Relaxed structures: I4/mcm CuAl2(101) on Pna21 ZnCl2(100)

2 cells of CuAl2(101) on 1 of ZnCl2(100), with [010] along [001]; the film is strained by +1.1% and −1.8% in the plane and +0.8% along its normal. The learned potential PET-MAD placed the film on the substrate, for up to three pairs of terminations. DFT then relaxed up to 6 Å on each side of the interface, with the rest of the substrate held and the rest of the film rigid, and the same atoms of each slab alone.

The interface (28 Al, 24 Cl, 14 Cu and 12 Zn atoms), relaxed in r2SCAN+rVV10:
78
Lattice="6.0558 0 0 0 7.5307 0 0 0 44.8" pbc="T T F"
Cl 0.746 0.557 6.808
Cl 0.758 4.415 6.844
Zn 2.848 4.453 7.542
Cl 3.817 2.491 7.625
Zn 0.098 2.361 7.748
Cl 3.813 6.365 8.013
Cl 0.699 2.779 9.963
Cl 0.783 6.559 10.232
Zn 3.049 6.632 10.153
Cl 3.819 0.979 11.106
Zn 0.059 0.975 11.162
Cl 3.773 4.709 11.152
Cl 0.754 0.96 13.319
Zn 3.016 4.705 13.29
Cl 0.743 4.718 13.365
Cl 3.771 2.813 14.294
Cl 3.781 6.571 14.34
Zn 6.044 2.826 14.369
Cl 0.754 2.805 16.503
Cl 0.743 6.578 16.549
Zn 3.016 6.591 16.474
Cl 3.771 0.953 17.478
Cl 3.781 4.725 17.524
Zn 6.044 0.939 17.553
Zn 2.98 4.664 19.637
Cl 0.741 0.946 19.692
Cl 0.719 4.688 19.727
Cl 3.756 2.798 20.654
Cl 3.809 6.489 20.731
Zn 6.033 2.8 20.771
Zn 2.935 6.755 22.779
Cl 0.706 2.826 22.906
Cl 0.706 6.651 22.885
Cl 3.783 1.121 23.635
Zn 0.062 0.941 24.231
Cl 3.766 5.044 24.231
Al 1.265 2.078 26.278
Al 4.395 5.871 26.268
Cu 6.038 0.039 26.508
Cu 2.961 3.723 26.538
Al 3.982 1.475 26.941
Al 0.939 5.259 26.956
Al 5.021 3.808 28.044
Al 1.99 0.075 28.062
Cu 3.017 5.339 28.326
Cu 6.025 1.56 28.427
Al 1.998 3.037 28.788
Al 5.067 6.82 28.787
Al 3.939 1.583 29.911
Al 0.938 5.329 29.893
Cu 2.97 6.796 30.243
Cu 5.981 3.037 30.282
Al 0.904 0.706 30.619
Al 3.922 4.48 30.579
Al 1.981 3.037 31.794
Al 5.009 6.802 31.794
Cu 2.951 0.722 32.131
Cu 5.979 4.487 32.131
Al 5.016 2.17 32.471
Al 1.988 5.936 32.471
Al 0.923 0.766 33.67
Al 3.95 4.531 33.67
Cu 2.971 2.225 33.991
Cu 5.999 5.99 33.991
Al 0.924 3.673 34.356
Al 3.952 7.438 34.356
Al 4.995 2.24 35.514
Al 1.967 6.005 35.514
Cu 2.986 3.742 35.876
Cu 6.014 7.507 35.876
Al 1.981 1.482 36.228
Al 5.009 5.247 36.228
Al 4.02 0.08 37.437
Al 0.992 3.845 37.437
Cu 6.014 1.556 37.802
Cu 2.986 5.321 37.802
Al 4.322 3.257 38.014
Al 1.294 7.023 38.014

The strained slab of I4/mcm CuAl2(101) alone (28 Al and 14 Cu atoms), relaxed in r2SCAN+rVV10:
42
Lattice="6.0558 0 0 0 7.5307 0 0 0 25.6" pbc="T T F"
Al 1.267 2.176 6.872
Al 4.296 5.94 6.872
Cu 6.024 0.098 7.15
Cu 2.996 3.863 7.15
Al 4.008 1.581 7.534
Al 0.98 5.347 7.534
Al 2.008 0.159 8.702
Al 5.036 3.925 8.702
Cu 6.022 1.643 9.061
Cu 2.994 5.408 9.06
Al 2.011 3.118 9.385
Al 5.039 6.883 9.385
Al 3.964 1.657 10.561
Al 0.936 5.422 10.561
Cu 6.013 3.123 10.931
Cu 2.985 6.888 10.931
Al 0.917 0.801 11.256
Al 3.945 4.566 11.255
Al 1.999 3.122 12.458
Al 5.027 6.888 12.458
Cu 2.969 0.808 12.795
Cu 5.997 4.573 12.795
Al 5.034 2.256 13.135
Al 2.006 6.022 13.135
Al 0.94 0.852 14.334
Al 3.968 4.617 14.334
Cu 2.989 2.311 14.655
Cu 6.017 6.076 14.655
Al 0.941 3.759 15.02
Al 3.97 7.524 15.02
Al 5.013 2.325 16.178
Al 1.985 6.091 16.178
Cu 6.032 0.062 16.541
Cu 3.004 3.827 16.541
Al 1.999 1.568 16.892
Al 5.027 5.333 16.892
Al 4.037 0.166 18.101
Al 1.01 3.931 18.101
Cu 6.032 1.641 18.466
Cu 3.004 5.407 18.466
Al 4.34 3.343 18.679
Al 1.312 7.109 18.679
